Relaxed structures: Im-3m Na(100) on P63/mmc Tb(10-10)

6 cells of Na(100) on 5 of Tb(10-10), with [02-1] along [2-423]; the film is strained by +0.4% and −2.8% in the plane and +2.1% along its normal. The learned potential PET-MAD placed the film on the substrate, for up to three pairs of terminations. DFT then relaxed up to 6 Å on each side of the interface, with the rest of the substrate held and the rest of the film rigid, and the same atoms of each slab alone.

The interface (Na36Tb40), relaxed in r2SCAN+rVV10:
76
Lattice="-7.2722 5.6322 0 -3.6361 -11.2644 0 0 0 38.4" pbc="T T F"
Tb -5.469 -7.041 7.671
Tb -9.105 -1.409 7.671
Tb -5.469 -1.409 7.671
Tb -1.833 -1.409 7.671
Tb -5.469 4.223 7.671
Tb -3.651 -9.861 8.758
Tb -7.287 -4.229 8.758
Tb -3.651 -4.229 8.758
Tb -7.287 1.403 8.758
Tb -3.651 1.403 8.758
Tb -7.28 -7.042 10.729
Tb -3.643 -7.042 10.729
Tb -7.28 -1.41 10.729
Tb -3.643 -1.41 10.729
Tb -7.28 4.223 10.729
Tb -9.093 -4.227 11.803
Tb -5.457 -4.227 11.803
Tb -1.821 -4.227 11.803
Tb -5.457 1.405 11.803
Tb -1.821 1.405 11.803
Tb -5.459 -7.064 13.929
Tb -9.092 -1.402 13.924
Tb -5.456 -1.377 13.96
Tb -1.82 -1.406 13.97
Tb -5.463 4.214 13.986
Tb -7.26 -4.221 14.941
Tb -3.635 -9.912 15.024
Tb -3.645 -4.205 14.98
Tb -3.626 1.409 15.002
Tb -7.292 1.451 15.032
Tb -7.268 -7.016 16.942
Tb -3.645 -7.028 16.905
Tb -7.307 -1.419 16.92
Tb -3.607 -1.399 16.998
Tb -7.304 4.202 17.224
Tb -9.033 -4.274 17.949
Tb -5.473 -4.131 17.958
Tb -5.44 1.342 17.991
Tb -5.424 -9.711 18.055
Tb -1.882 -4.323 18.054
Na -5.126 -6.621 20.21
Na -9.479 -1.783 20.184
Na -8.208 -7.373 20.275
Na -6.221 -1.356 20.253
Na -2.878 -0.838 20.344
Na -7.588 2.564 20.945
Na -10.677 -5.261 21.128
Na -3.697 -3.742 21.593
Na -7.274 -4.306 21.744
Na -5.037 0.968 22.458
Na -5.511 -8.703 22.565
Na -8.648 -0.575 22.913
Na -8.262 -7.143 24.155
Na -2.304 -0.423 24.197
Na -5.894 -2.029 24.341
Na -4.548 -5.692 24.379
Na -9.757 -3.684 24.39
Na -7.905 2.133 24.538
Na -5.232 -8.431 26.612
Na -7.05 -4.676 26.612
Na -3.414 -2.799 26.612
Na -8.868 -0.921 26.612
Na -5.232 0.956 26.612
Na -7.05 4.711 26.612
Na -7.968 -7.503 28.733
Na -4.331 -5.626 28.733
Na -9.786 -3.748 28.733
Na -6.149 -1.871 28.733
Na -2.513 0.007 28.733
Na -7.968 1.884 28.733
Na -5.24 -8.439 30.886
Na -7.058 -4.684 30.886
Na -3.421 -2.807 30.886
Na -8.876 -0.929 30.886
Na -5.24 0.948 30.886
Na -7.058 4.703 30.886

The strained slab of Im-3m Na(100) alone (Na36), relaxed in r2SCAN+rVV10:
36
Lattice="-7.2722 5.6322 0 -3.6361 -11.2644 0 0 0 24" pbc="T T F"
Na -7.951 -7.486 6.648
Na -4.315 -5.608 6.648
Na -9.769 -3.731 6.648
Na -6.133 -1.853 6.648
Na -2.497 0.024 6.648
Na -7.951 1.901 6.648
Na -5.225 -8.421 8.848
Na -7.043 -4.666 8.848
Na -3.407 -2.789 8.848
Na -8.862 -0.912 8.848
Na -5.225 0.966 8.848
Na -7.043 4.721 8.848
Na -7.953 -7.483 10.96
Na -4.317 -5.606 10.96
Na -9.771 -3.728 10.96
Na -6.135 -1.851 10.96
Na -2.499 0.026 10.96
Na -7.953 1.904 10.96
Na -5.224 -8.418 13.078
Na -7.042 -4.664 13.078
Na -3.406 -2.786 13.078
Na -8.86 -0.909 13.078
Na -5.224 0.968 13.078
Na -7.042 4.723 13.078
Na -7.96 -7.491 15.2
Na -4.324 -5.613 15.2
Na -9.778 -3.736 15.2
Na -6.141 -1.859 15.2
Na -2.505 0.019 15.2
Na -7.96 1.896 15.2
Na -5.232 -8.427 17.352
Na -7.05 -4.672 17.352
Na -3.413 -2.795 17.352
Na -8.868 -0.917 17.352
Na -5.232 0.96 17.352
Na -7.05 4.715 17.352
